Relaxed point defects in TiSi2O6 (C2)

Each is one defect in a periodic cell, named by the atoms that it adds and removes. Nearby atoms may have rearranged, and its site needn't be the most stable one. Unless it was free, the lattice is the bulk crystal's, which may come from another functional.

O in place of one Ti atom (O49Si16Ti7, charge +1, atomic moments summing to 0.8 μB), loosely relaxed in r2SCAN:
72
Lattice="9.2713 0 -5.5276 9.3436 0 5.7375 -0.0361 -9.8225 -5.6325" pbc="T T T"
O 7.264 -9.557 -8.805
O 11.016 -9.464 -8.343
O 6.895 -7.087 -8.182
Si 6.954 -8.591 -7.56
Si 11.541 -6.001 -7.408
O 5.546 -8.962 -6.849
O 10.194 -6.501 -6.68
O 14.587 -8.85 -6.636
O 8.135 -8.623 -6.452
O 8.156 -3.853 -6.476
O 12.793 -6.122 -6.378
Ti 4.652 -5.215 -5.573
Ti 9.286 -7.575 -5.531
Ti 9.311 -2.845 -5.514
Ti 14.032 -5.199 -5.439
O 1.18 -8.139 -5.195
O 15.509 -6.199 -4.86
O 3.547 -8.914 -4.663
O 10.432 -8.611 -4.591
O 5.763 -6.229 -4.574
O 10.526 -3.819 -4.56
O 3.798 -4.049 -4.494
O 8.382 -6.53 -4.376
O 8.294 -1.81 -4.446
O 13.004 -8.847 -4.141
O 13.125 -4.279 -4.149
Si 2.3 -8.362 -3.845
Si 16.592 -6.14 -3.685
Si 6.971 -1.213 -3.732
Si 7.047 -6.099 -3.582
Si 11.749 -3.678 -3.509
Si 11.574 -8.519 -3.444
O 2.551 -6.946 -3.181
O 7.172 -4.57 -3.083
O 16.754 -4.64 -3.136
O 11.913 -2.121 -3.076
O 7.244 -9.54 -2.887
O 11.524 -7.03 -2.801
O 2.125 -4.498 -2.452
O 6.586 -2.111 -2.434
O 6.842 -7.035 -2.277
O 16.03 -2.262 -2.317
O 11.293 -9.522 -2.216
O 11.401 -4.515 -2.134
Si 11.391 -1.063 -1.956
Si 2.276 -1.227 -1.882
Si 16.295 -3.777 -1.817
Si 6.825 -3.59 -1.842
Si 6.774 -8.539 -1.718
Si 11.444 -6.022 -1.559
O 10.049 -1.589 -1.232
O 14.943 -4.38 -1.147
O 5.46 -4.049 -1.086
O 0.969 -1.799 -1.127
O 3.557 -1.289 -0.883
O 8.035 -3.619 -0.765
O 12.534 -0.873 -0.821
O 9.953 -5.988 -0.731
O 12.659 -6.254 -0.536
O 7.689 -8.765 -0.356
Ti 4.675 -0.168 -0.031
Ti 9.289 -2.611 0.061
Ti 13.792 -0.087 0.217
O 9.477 -7.207 0.31
O 10.538 -3.597 0.94
O 15.051 -1.156 0.977
O 5.826 -1.069 1.026
O 8.428 -1.565 1.26
O 9.038 -6.575 1.515
Si 11.777 -3.571 1.984
Si 7.08 -1.171 2.057
O 11.972 -2.054 2.508

O in place of one Ti atom (O49Si16Ti7, charge -3, atomic moments summing to 0.8 μB), loosely relaxed in r2SCAN:
72
Lattice="9.2713 0 -5.5276 9.3436 0 5.7375 -0.0361 -9.8225 -5.6325" pbc="T T T"
O 7.08 -9.513 -8.707
O 11.503 -9.441 -8.02
O 6.764 -7.011 -8.021
Si 6.795 -8.534 -7.462
Si 11.49 -6.127 -7.51
O 13.995 -8.72 -7.076
O 5.393 -8.841 -6.748
O 10.145 -6.617 -6.744
O 8.062 -3.609 -6.518
O 8.044 -8.669 -6.412
O 12.711 -6.117 -6.436
O 16.001 -9.223 -5.93
Ti 4.55 -5.193 -5.574
Ti 9.272 -2.621 -5.564
Ti 4.42 -9.805 -5.512
Ti 9.278 -7.659 -5.538
Ti 13.951 -5.175 -5.498
O 2.541 -9.21 -5.121
O 10.568 -8.582 -4.676
O 5.784 -6.112 -4.597
O 15.223 -6.132 -4.644
O 10.484 -3.611 -4.628
O 8.341 -6.655 -4.371
O 3.69 -4.099 -4.419
O 8.355 -1.61 -4.4
O 13.19 -8.899 -4.31
O 13.068 -4.1 -4.346
O 4.55 -8.692 -3.985
Si 2.948 -8.568 -3.692
Si 6.958 -1.18 -3.681
Si 11.807 -8.472 -3.605
Si 7.034 -6.15 -3.554
Si 16.483 -6.108 -3.582
Si 11.731 -3.598 -3.573
O 2.566 -7.028 -3.28
O 11.97 -6.948 -3.096
O 7.316 -4.628 -3.063
O 16.418 -4.539 -3.08
O 7.027 -9.46 -3.036
O 11.966 -2.096 -3.026
O 1.975 -4.597 -2.474
O 11.46 -9.456 -2.377
O 6.776 -2.147 -2.382
O 11.429 -4.53 -2.305
O 15.859 -2.12 -2.339
O 6.697 -7.043 -2.248
Si 2.314 -1.122 -1.885
Si 6.327 -8.582 -1.834
Si 11.384 -6.103 -1.791
Si 6.939 -3.643 -1.836
Si 16.126 -3.615 -1.792
Si 11.684 -1.105 -1.764
O 9.966 -6.588 -1.363
O 5.558 -4.134 -1.154
O 0.92 -1.577 -1.168
O 10.263 -1.524 -1.063
O 14.819 -4.167 -1.016
O 3.594 -1.284 -0.945
O 12.628 -6.145 -0.679
O 8.134 -3.632 -0.743
O 12.871 -1.191 -0.684
Ti 9.295 -2.534 0.095
Ti 14.154 -0.032 0.068
O 5.721 -1.166 0.859
O 8.329 -7.13 0.975
O 10.44 -3.602 0.981
O 15.03 -1.349 1.111
O 8.321 -1.53 1.251
O 8.953 -6.162 1.826
Si 6.9 -1.107 1.949
Si 11.675 -3.604 2.031
O 11.85 -2.106 2.566

O in place of one Si atom (O49Si15Ti8, charge +2), loosely relaxed in r2SCAN:
72
Lattice="9.2713 0 -5.5276 9.3436 0 5.7375 -0.0361 -9.8225 -5.6325" pbc="T T T"
O 6.998 -9.465 -8.748
O 10.851 -9.645 -8.268
Si 11.164 -6.07 -7.683
Si 6.707 -8.493 -7.486
O 12.652 -6.332 -7.024
O 5.329 -8.941 -6.723
O 10.103 -6.582 -6.582
O 8.129 -3.79 -6.549
O 7.93 -8.561 -6.424
O 15.269 -8.922 -6.264
Ti 13.748 -5.366 -5.841
Ti 9.213 -7.686 -5.478
Ti 4.705 -5.149 -5.471
Ti 9.183 -2.696 -5.55
O 1.788 -8.886 -5.082
O 14.934 -6.209 -4.711
O 12.769 -4.348 -4.718
O 10.414 -8.726 -4.576
O 5.861 -6.184 -4.517
O 10.266 -3.661 -4.479
O 8.169 -1.624 -4.487
O 13.011 -8.91 -4.352
O 8.455 -6.601 -4.269
O 3.645 -4.26 -4.31
O 3.761 -9.276 -3.937
O 2.457 -8.775 -3.88
Si 11.684 -3.686 -3.703
O 1.446 -6.703 -3.603
Si 16.106 -6.037 -3.597
Si 6.874 -1.169 -3.631
Si 11.652 -8.559 -3.538
Si 7.134 -6.073 -3.51
O 12.085 -2.174 -3.245
O 7.323 -4.514 -3.104
O 16.186 -4.513 -3.064
O 11.733 -7.035 -3.008
O 7.585 -9.405 -2.799
O 1.818 -4.455 -2.365
O 15.849 -6.992 -2.318
O 11.579 -4.537 -2.333
O 6.653 -2.09 -2.318
O 11.476 -9.499 -2.236
O 6.937 -6.945 -2.153
O 16.106 -2.035 -2.213
Si 11.642 -1.198 -2.03
Si 6.885 -3.616 -1.831
Si 2.293 -1.205 -1.836
Si 11.702 -6.033 -1.748
Si 16.155 -3.579 -1.735
Si 7.31 -8.407 -1.54
O 5.498 -4.21 -1.226
O 10.362 -1.717 -1.19
O 0.922 -1.675 -1.122
O 12.907 -0.867 -1.092
O 10.435 -6.326 -0.765
O 13.024 -6.176 -0.82
O 14.865 -3.961 -0.832
O 8.059 -3.615 -0.713
O 3.514 -1.327 -0.75
O 8.592 -8.332 -0.533
Ti 9.328 -2.582 0.06
Ti 4.657 -0.24 0.106
Ti 14.01 -0.1 0.13
Ti 9.735 -7.275 0.568
O 10.485 -3.611 0.969
O 14.914 -1.301 1.137
O 5.983 -0.878 1.115
O 8.268 -6.395 1.239
O 8.523 -1.504 1.269
Si 11.664 -3.601 2.083
Si 7.254 -1.004 2.142
O 11.97 -2.102 2.596

O in place of one Si atom (O49Si15Ti8, charge -2), loosely relaxed in r2SCAN:
72
Lattice="9.2713 0 -5.5276 9.3436 0 5.7375 -0.0361 -9.8225 -5.6325" pbc="T T T"
O 11.168 -8.768 -9.071
O 7.225 -9.504 -8.809
O 10.54 -9.486 -7.954
Si 6.839 -8.601 -7.507
O 10.415 -6.584 -7.217
O 5.61 -9.21 -6.733
O 14.916 -8.796 -6.564
O 8.169 -8.482 -6.572
O 12.845 -6.144 -6.517
O 8.011 -3.833 -6.404
Ti 9.465 -7.446 -5.897
Ti 9.212 -2.725 -5.646
Ti 13.898 -5.087 -5.524
Ti 4.361 -5.361 -5.113
O 10.537 -8.451 -4.822
O 1.033 -8.914 -4.665
O 8.555 -6.397 -4.7
O 15.076 -6.153 -4.669
O 10.408 -3.663 -4.652
O 5.892 -6.207 -4.576
O 8.297 -1.67 -4.514
O 12.971 -4.072 -4.306
O 3.905 -3.736 -4.322
O 13.05 -8.881 -4.242
O 4.382 -9.167 -4.131
Si 7.262 -6.101 -3.754
O 3.137 -6.168 -3.689
Si 6.989 -1.178 -3.715
Si 11.628 -8.407 -3.62
Si 11.611 -3.579 -3.574
Si 16.221 -6.121 -3.52
O 11.757 -6.886 -3.087
O 7.417 -4.616 -3.105
O 7.237 -9.716 -2.978
O 11.732 -2.042 -3.046
O 16.291 -4.635 -2.91
O 7.171 -7.135 -2.508
O 11.176 -9.306 -2.351
O 6.758 -2.163 -2.45
O 15.834 -7.122 -2.326
O 11.275 -4.492 -2.27
Si 2.525 -5.872 -2.236
O 2.238 -4.242 -2.232
O 15.806 -2.253 -2.07
Si 6.975 -3.66 -1.873
Si 7.036 -8.594 -1.847
Si 11.358 -1.06 -1.821
Si 11.493 -6.017 -1.736
Si 15.964 -3.793 -1.539
O 0.7 -1.601 -1.312
O 5.58 -4.124 -1.196
O 10.167 -6.545 -0.96
O 10.183 -1.645 -0.876
O 12.68 -0.798 -0.934
O 8.219 -8.671 -0.721
O 12.729 -6.129 -0.731
O 14.726 -4.325 -0.707
O 8.142 -3.704 -0.745
O 3.207 -1.031 -0.711
Ti 13.942 -0.031 0.121
Ti 9.333 -7.633 0.237
Ti 4.733 -0.343 0.225
Ti 9.332 -2.77 0.262
O 5.984 -1.575 0.932
O 15.052 -1.154 1.023
O 10.635 -3.717 1.08
O 8.368 -6.566 1.346
O 8.474 -1.925 1.592
Si 11.851 -3.396 2.135
Si 7.017 -1.416 2.144
O 11.861 -1.832 2.54
Si 11.451 -0.988 3.879

O in place of one Si atom (O49Si15Ti8, charge +1, atomic moments summing to 0.8 μB), loosely relaxed in r2SCAN:
72
Lattice="9.2713 0 -5.5276 9.3436 0 5.7375 -0.0361 -9.8225 -5.6325" pbc="T T T"
O 6.993 -9.463 -8.732
O 10.82 -9.622 -8.292
Si 11.282 -6.052 -7.553
Si 6.715 -8.491 -7.468
O 12.728 -6.31 -6.884
O 5.335 -8.928 -6.696
O 10.109 -6.574 -6.596
O 8.136 -3.746 -6.535
O 7.94 -8.576 -6.408
O 15.206 -8.964 -6.336
Ti 13.847 -5.342 -5.723
Ti 9.217 -7.674 -5.473
Ti 4.694 -5.145 -5.496
Ti 9.191 -2.672 -5.529
O 1.798 -8.861 -5.083
O 15.079 -6.216 -4.718
O 10.424 -8.705 -4.59
O 5.849 -6.194 -4.557
O 12.852 -4.338 -4.6
O 10.316 -3.661 -4.52
O 8.189 -1.606 -4.458
O 13.034 -8.881 -4.332
O 8.444 -6.596 -4.269
O 3.697 -4.21 -4.306
O 3.733 -9.23 -3.916
O 2.443 -8.747 -3.863
Si 11.694 -3.679 -3.675
Si 11.66 -8.533 -3.55
O 1.734 -6.686 -3.583
Si 16.227 -6.06 -3.572
Si 6.874 -1.168 -3.625
Si 7.106 -6.076 -3.534
O 12.071 -2.159 -3.214
O 7.285 -4.522 -3.111
O 16.283 -4.526 -3.064
O 11.729 -7.009 -3.012
O 7.495 -9.41 -2.9
O 1.822 -4.49 -2.418
O 15.869 -6.988 -2.287
O 11.51 -4.516 -2.3
O 6.671 -2.089 -2.307
O 11.462 -9.477 -2.249
O 6.883 -6.955 -2.186
O 16.074 -2.051 -2.244
Si 11.591 -1.178 -2.017
Si 6.882 -3.618 -1.829
Si 2.266 -1.183 -1.848
Si 11.646 -6.022 -1.737
Si 16.173 -3.592 -1.748
Si 7.224 -8.439 -1.622
O 5.499 -4.169 -1.19
O 10.275 -1.689 -1.234
O 0.902 -1.635 -1.119
O 12.82 -0.861 -1.034
O 14.87 -3.99 -0.871
O 10.353 -6.346 -0.799
O 12.947 -6.166 -0.783
O 3.496 -1.31 -0.77
O 8.072 -3.657 -0.728
O 8.529 -8.396 -0.633
Ti 9.321 -2.605 0.038
Ti 4.614 -0.221 0.108
Ti 13.988 -0.109 0.15
Ti 9.623 -7.412 0.422
O 10.521 -3.607 0.926
O 5.924 -0.953 1.068
O 8.487 -1.537 1.24
O 14.91 -1.297 1.156
O 8.417 -6.49 1.386
Si 11.685 -3.598 2.049
Si 7.206 -1.038 2.091
O 11.936 -2.101 2.597

O in place of one Si atom (O49Si15Ti8, charge -1, atomic moments summing to 0.9 μB), loosely relaxed in r2SCAN:
72
Lattice="9.2713 0 -5.5276 9.3436 0 5.7375 -0.0361 -9.8225 -5.6325" pbc="T T T"
O 11.247 -8.735 -9.181
O 7.146 -9.529 -8.736
O 10.652 -9.496 -8.09
Si 6.836 -8.605 -7.437
O 10.404 -6.601 -7.232
O 5.607 -9.144 -6.571
O 8.197 -8.523 -6.551
O 14.941 -8.751 -6.517
O 12.831 -6.14 -6.529
O 8.026 -3.816 -6.38
Ti 9.463 -7.431 -5.885
Ti 9.215 -2.713 -5.609
Ti 13.918 -5.14 -5.514
Ti 4.368 -5.368 -5.124
O 1.181 -8.948 -4.776
O 10.551 -8.439 -4.834
O 8.529 -6.388 -4.713
O 10.437 -3.651 -4.65
O 15.095 -6.201 -4.639
O 5.858 -6.267 -4.543
O 8.308 -1.655 -4.463
O 13.001 -4.111 -4.306
O 3.885 -3.754 -4.346
O 13.059 -8.881 -4.212
O 17.653 -6.646 -4.152
O 4.06 -9.203 -4.041
Si 7.244 -6.106 -3.753
O 3.105 -6.196 -3.699
Si 6.968 -1.192 -3.694
Si 11.628 -8.395 -3.622
Si 11.65 -3.595 -3.582
Si 16.236 -6.163 -3.49
O 11.745 -6.875 -3.085
O 7.386 -4.612 -3.13
O 11.82 -2.055 -3.074
O 7.164 -9.706 -2.959
O 16.343 -4.672 -2.895
O 7.206 -7.128 -2.491
O 11.165 -9.296 -2.351
O 6.701 -2.178 -2.44
O 15.842 -7.133 -2.269
O 11.296 -4.476 -2.261
O 2.207 -4.244 -2.265
Si 2.508 -5.871 -2.246
O 15.811 -2.29 -2.089
Si 6.97 -3.672 -1.881
Si 11.438 -1.07 -1.86
Si 7.05 -8.577 -1.82
Si 11.499 -6.002 -1.737
Si 15.994 -3.822 -1.536
O 0.711 -1.592 -1.292
O 5.609 -4.155 -1.155
O 10.154 -6.511 -0.962
O 12.731 -0.776 -0.954
O 10.209 -1.58 -0.948
O 8.179 -3.68 -0.795
O 8.266 -8.679 -0.726
O 12.723 -6.15 -0.724
O 14.76 -4.372 -0.701
O 3.219 -1.013 -0.736
Ti 13.959 -0.009 0.144
Ti 9.358 -7.619 0.212
Ti 9.334 -2.699 0.198
Ti 4.64 -0.334 0.221
O 5.841 -1.495 1.002
O 15.063 -1.161 1.005
O 10.608 -3.649 1.051
O 8.39 -1.866 1.488
Si 11.835 -3.394 2.109
Si 6.973 -1.404 2.15
O 11.875 -1.83 2.536
Si 11.431 -0.984 3.848

Ti in place of one O atom (O47Si16Ti9, charge +2, atomic moments summing to 1.7 μB), loosely relaxed in r2SCAN:
72
Lattice="9.2713 0 -5.5276 9.3436 0 5.7375 -0.0361 -9.8225 -5.6325" pbc="T T T"
O 7.255 -9.457 -8.806
O 11.278 -9.502 -7.896
Si 6.888 -8.497 -7.553
Si 11.287 -6.2 -7.204
O 14.775 -8.904 -6.696
O 8.27 -8.209 -6.744
O 8.266 -3.893 -6.749
O 5.734 -9.067 -6.599
O 12.624 -6.144 -6.276
Ti 9.438 -7.421 -5.64
Ti 13.891 -5.094 -5.565
Ti 9.319 -2.786 -5.563
Ti 4.634 -5.265 -5.51
O 15.189 -6.184 -4.884
O 10.547 -8.562 -4.805
O 1.12 -8.628 -4.698
O 5.902 -6.247 -4.694
O 10.537 -3.74 -4.647
O 8.54 -6.386 -4.469
O 8.36 -1.751 -4.466
O 13.093 -8.967 -4.259
O 3.736 -8.9 -4.345
O 3.672 -4.298 -4.309
O 13.13 -4.121 -4.239
O 17.734 -6.403 -3.983
Si 7.158 -6.039 -3.677
Si 7.058 -1.155 -3.688
Si 2.343 -8.533 -3.618
Si 11.675 -8.533 -3.626
Si 16.141 -6.125 -3.619
Si 11.745 -3.643 -3.545
O 7.238 -4.496 -3.191
O 2.387 -7.011 -3.055
O 11.871 -2.11 -3.053
O 7.321 -9.462 -3.017
O 11.749 -7.026 -3.047
O 16.302 -4.58 -3.038
O 11.261 -9.522 -2.411
O 15.699 -7.073 -2.409
O 6.923 -6.961 -2.376
O 6.755 -2.053 -2.377
O 1.897 -4.595 -2.275
O 11.397 -4.559 -2.251
O 16.041 -2.081 -2.136
Si 6.844 -3.592 -1.9
Si 2.268 -1.148 -1.887
Si 6.925 -8.468 -1.797
Si 11.54 -6.093 -1.75
Si 11.554 -1.195 -1.756
Si 16.12 -3.616 -1.698
O 5.419 -4.051 -1.282
O 0.921 -1.725 -1.182
O 10.225 -1.753 -0.997
O 10.198 -6.5 -0.922
O 12.825 -6.233 -0.761
O 14.883 -4.081 -0.82
O 8.01 -3.708 -0.751
O 3.467 -1.097 -0.81
O 12.785 -1.23 -0.71
O 8.052 -8.523 -0.614
Ti 9.238 -2.724 0.131
Ti 4.68 -0.159 0.149
Ti 13.975 -0.162 0.136
Ti 9.294 -7.548 0.227
O 15.171 -1.198 1.003
O 5.771 -1.219 1.127
O 10.349 -3.763 1.301
O 8.37 -1.674 1.3
Si 7.058 -1.135 2.096
Si 11.767 -3.669 2.179
O 12.027 -2.163 2.643
Ti 9.236 -4.806 2.743

Ti in place of one O atom (O47Si16Ti9, charge +4), relaxed in r2SCAN:
72
Lattice="9.2713 0 -5.5276 9.3436 0 5.7375 -0.0361 -9.8225 -5.6325" pbc="T T T"
O 7.243 -9.483 -8.812
O 11.267 -9.52 -7.879
Si 6.866 -8.551 -7.547
Si 11.36 -6.216 -7.284
O 8.463 -3.914 -6.909
O 14.782 -8.918 -6.678
O 8.238 -8.338 -6.678
O 5.67 -9.066 -6.627
O 12.533 -6.196 -6.204
Ti 9.325 -7.457 -5.598
Ti 4.622 -5.196 -5.539
Ti 13.897 -5.157 -5.536
Ti 9.384 -2.731 -5.525
O 15.297 -6.164 -4.881
O 10.544 -8.497 -4.827
O 1.127 -8.694 -4.713
O 10.628 -3.705 -4.694
O 5.746 -6.217 -4.598
O 8.395 -6.412 -4.494
O 3.487 -4.216 -4.47
O 8.336 -1.83 -4.41
O 13.088 -8.961 -4.266
O 3.745 -8.941 -4.345
O 13.194 -4.16 -4.217
O 17.883 -6.363 -3.86
Si 7.02 -1.185 -3.677
Si 2.351 -8.606 -3.633
Si 11.685 -8.492 -3.64
Si 16.216 -6.153 -3.604
Si 7.049 -6.029 -3.637
Si 11.805 -3.627 -3.549
O 7.185 -4.483 -3.18
O 2.371 -7.047 -3.105
O 11.765 -6.975 -3.093
O 11.935 -2.093 -3.075
O 7.346 -9.42 -3.005
O 16.502 -4.599 -3.036
O 11.24 -9.452 -2.413
O 15.796 -7.07 -2.382
O 6.654 -2.053 -2.358
O 6.875 -6.937 -2.326
O 1.871 -4.624 -2.32
O 11.405 -4.527 -2.262
O 16.168 -2.075 -2.167
Si 6.761 -3.591 -1.896
Si 2.227 -1.076 -1.883
Si 6.919 -8.453 -1.774
Si 11.589 -6.062 -1.784
Si 11.579 -1.219 -1.757
Si 16.224 -3.592 -1.724
O 5.344 -4.115 -1.282
O 0.883 -1.593 -1.115
O 10.257 -1.842 -1.016
O 10.281 -6.494 -0.899
O 3.46 -1.117 -0.852
O 12.912 -6.192 -0.842
O 15.065 -4.106 -0.798
O 7.915 -3.676 -0.726
O 12.786 -1.256 -0.692
O 8.061 -8.47 -0.591
Ti 9.166 -2.695 0.09
Ti 4.671 -0.196 0.134
Ti 13.972 -0.176 0.144
Ti 9.371 -7.569 0.201
O 15.167 -1.232 0.984
O 5.787 -1.213 1.136
O 8.39 -1.568 1.219
O 10.106 -3.826 1.483
Si 11.673 -3.612 2.139
Si 7.087 -1.077 2.073
O 11.86 -2.123 2.624
Ti 9.279 -4.933 2.845

Ti in place of one O atom (O47Si16Ti9, charge +6), loosely relaxed in r2SCAN:
72
Lattice="9.2713 0 -5.5276 9.3436 0 5.7375 -0.0361 -9.8225 -5.6325" pbc="T T T"
O 7.315 -9.43 -8.835
O 11.505 -9.521 -7.952
O 6.575 -7.065 -7.973
Si 6.873 -8.62 -7.494
O 8.399 -3.935 -6.98
O 5.526 -9.198 -6.832
O 14.861 -9.245 -6.71
O 8.076 -8.598 -6.396
Ti 9.342 -2.693 -5.626
Ti 4.653 -5.026 -5.501
O 15.243 -6.274 -4.812
O 1.018 -8.872 -4.743
Ti 8.646 -8.543 -4.692
O 10.526 -3.577 -4.668
O 8.215 -1.722 -4.668
O 3.696 -8.809 -4.559
O 5.763 -6.028 -4.587
O 10.403 -8.68 -4.52
O 13.034 -8.889 -4.401
O 13.038 -4.327 -4.384
O 8.251 -6.858 -4.16
O 3.353 -4.657 -3.891
Si 2.313 -8.648 -3.764
O 17.85 -6.287 -3.847
Si 7.052 -1.139 -3.673
Si 11.722 -8.488 -3.566
Si 11.772 -3.651 -3.607
Si 16.152 -6.196 -3.535
Si 7.005 -6.074 -3.493
O 2.139 -7.037 -3.381
O 7.383 -9.242 -3.104
O 16.379 -4.575 -3.062
O 12.101 -2.151 -3.103
O 11.848 -6.974 -3.032
O 7.346 -4.567 -3.026
Si 2.864 -5.839 -2.666
O 11.508 -9.431 -2.257
O 1.625 -4.678 -2.306
O 11.353 -4.518 -2.297
O 6.983 -2.038 -2.326
O 16.335 -2.02 -2.275
O 6.456 -6.923 -2.227
Si 11.607 -6.022 -1.772
Si 6.979 -3.556 -1.813
Si 16.181 -3.517 -1.764
Si 11.694 -1.233 -1.837
Si 2.302 -1.108 -1.837
Si 6.825 -8.409 -1.73
O 3.748 -6.057 -1.405
O 0.861 -1.688 -1.354
O 10.237 -1.735 -1.228
O 5.575 -3.955 -1.104
O 10.383 -6.519 -0.802
O 12.94 -5.979 -0.785
O 14.998 -3.875 -0.787
O 8.058 -8.332 -0.67
O 3.397 -1.329 -0.69
O 8.099 -3.606 -0.596
O 12.731 -1.4 -0.607
Ti 4.728 -5.167 -0.107
Ti 9.22 -2.392 0.021
Ti 4.605 -0.214 0.068
Ti 9.392 -7.585 0.228
Ti 13.917 -0.276 0.202
O 8.396 -1.078 1.039
O 15.007 -1.261 1.245
O 5.739 -1.111 1.181
O 10.067 -3.576 1.477
Si 7.069 -0.969 2.025
Si 11.541 -3.529 2.271
O 12.056 -2.101 2.609
Ti 9.146 -4.797 2.684

Ti in place of one O atom (O47Si16Ti9, charge -2), loosely relaxed in r2SCAN:
72
Lattice="9.2713 0 -5.5276 9.3436 0 5.7375 -0.0361 -9.8225 -5.6325" pbc="T T T"
O 7.193 -9.466 -8.747
O 11.482 -9.282 -7.929
Si 11.222 -5.86 -7.662
Si 6.738 -8.563 -7.463
O 5.404 -9.171 -6.807
O 9.993 -6.522 -6.776
O 12.542 -5.985 -6.598
O 14.997 -8.991 -6.537
O 8.003 -3.746 -6.483
O 7.94 -8.551 -6.379
Ti 9.223 -2.664 -5.696
Ti 9.292 -7.628 -5.564
Ti 13.755 -5.098 -5.616
Ti 4.719 -5.338 -5.305
O 10.556 -8.677 -4.744
O 1.446 -8.216 -4.684
Ti 2.361 -6.212 -4.69
O 10.386 -3.563 -4.66
O 6.105 -6.315 -4.604
O 14.8 -6.177 -4.576
O 8.343 -1.603 -4.495
O 3.853 -9.432 -4.371
O 12.97 -3.955 -4.427
O 13.129 -8.86 -4.293
O 17.379 -6.591 -4.264
O 8.681 -6.585 -4.198
O 3.587 -4.413 -4.088
Si 2.812 -8.354 -3.662
Si 7.045 -1.163 -3.652
Si 11.705 -8.49 -3.622
Si 11.641 -3.482 -3.649
Si 7.285 -6.129 -3.537
Si 16.034 -6.101 -3.53
O 7.224 -9.51 -3.116
O 11.684 -6.957 -3.092
O 7.378 -4.576 -3.075
O 11.84 -1.979 -3.09
O 16.212 -4.587 -2.989
O 11.313 -4.45 -2.395
O 6.794 -2.119 -2.371
O 11.458 -9.438 -2.335
O 15.76 -7.066 -2.253
O 6.977 -7.03 -2.223
O 15.938 -2.105 -2.202
O 1.728 -4.149 -2.053
Si 7.092 -8.589 -1.782
Si 11.523 -5.948 -1.84
Si 6.972 -3.634 -1.818
Si 11.576 -1.003 -1.813
Si 16.005 -3.649 -1.673
O 0.781 -1.527 -1.309
O 5.578 -4.136 -1.184
O 10.207 -1.467 -1.08
O 3.401 -1.442 -0.939
O 8.374 -8.73 -0.817
O 10.292 -6.301 -0.837
O 12.776 -6.03 -0.844
O 14.71 -4.059 -0.847
O 12.81 -1.151 -0.761
O 8.156 -3.652 -0.73
Ti 4.705 -0.546 -0.005
Ti 9.393 -2.603 0.12
Ti 9.301 -7.497 0.236
Ti 13.995 -0.167 0.182
O 6.075 -1.426 0.839
O 10.547 -3.787 0.929
O 15.081 -1.256 1.133
O 8.594 -1.707 1.494
Si 7.144 -1.238 2.037
Si 11.575 -3.662 2.194
O 11.822 -2.05 2.401
Si 11.55 -1.173 3.745

Ti in place of one O atom (O47Si16Ti9, charge +3, atomic moments summing to 0.9 μB), loosely relaxed in r2SCAN:
72
Lattice="9.2713 0 -5.5276 9.3436 0 5.7375 -0.0361 -9.8225 -5.6325" pbc="T T T"
O 7.269 -9.46 -8.831
O 11.303 -9.511 -7.894
Si 6.903 -8.526 -7.559
Si 11.272 -6.268 -7.166
O 8.359 -3.876 -6.898
O 14.782 -8.902 -6.707
O 8.284 -8.268 -6.736
O 5.732 -9.074 -6.617
O 12.638 -6.123 -6.314
Ti 9.408 -7.467 -5.605
Ti 13.913 -5.104 -5.567
Ti 9.358 -2.77 -5.559
Ti 4.627 -5.25 -5.486
O 15.24 -6.191 -4.9
O 10.554 -8.576 -4.793
O 1.083 -8.664 -4.689
O 10.585 -3.73 -4.678
O 5.839 -6.261 -4.639
O 8.489 -6.386 -4.497
O 8.353 -1.797 -4.462
O 3.707 -8.864 -4.385
O 13.114 -8.965 -4.271
O 3.561 -4.335 -4.312
O 13.165 -4.148 -4.226
Si 7.128 -6.035 -3.665
Si 7.055 -1.161 -3.699
Si 2.325 -8.548 -3.627
Si 11.702 -8.533 -3.629
Si 16.146 -6.131 -3.612
Si 11.776 -3.645 -3.552
O 7.214 -4.484 -3.204
O 2.3 -7.02 -3.062
O 11.766 -7.018 -3.067
O 11.899 -2.113 -3.065
O 7.357 -9.439 -3.001
O 16.319 -4.577 -3.034
O 11.298 -9.515 -2.407
O 15.749 -7.078 -2.401
O 6.741 -2.039 -2.377
O 6.94 -6.939 -2.348
O 1.745 -4.662 -2.28
O 11.394 -4.555 -2.264
O 16.05 -2.064 -2.138
Si 6.829 -3.579 -1.913
Si 2.276 -1.135 -1.868
Si 6.934 -8.451 -1.785
Si 11.576 -6.087 -1.77
Si 11.583 -1.205 -1.763
Si 16.128 -3.591 -1.702
O 5.415 -4.044 -1.275
O 0.922 -1.646 -1.119
O 10.247 -1.763 -1.005
O 10.256 -6.512 -0.906
O 12.884 -6.204 -0.807
O 8.002 -3.691 -0.765
O 3.496 -1.125 -0.821
O 14.977 -4.081 -0.742
O 12.803 -1.253 -0.708
O 8.052 -8.49 -0.586
Ti 9.206 -2.682 0.098
Ti 13.988 -0.167 0.123
Ti 4.672 -0.142 0.14
Ti 9.325 -7.544 0.221
O 15.181 -1.209 0.983
O 5.749 -1.174 1.159
O 8.343 -1.647 1.27
O 10.218 -3.789 1.365
O 8.522 -6.318 1.595
Si 7.052 -1.096 2.099
Si 11.686 -3.7 2.2
Ti 9.184 -4.815 2.738
O 11.938 -2.208 2.679
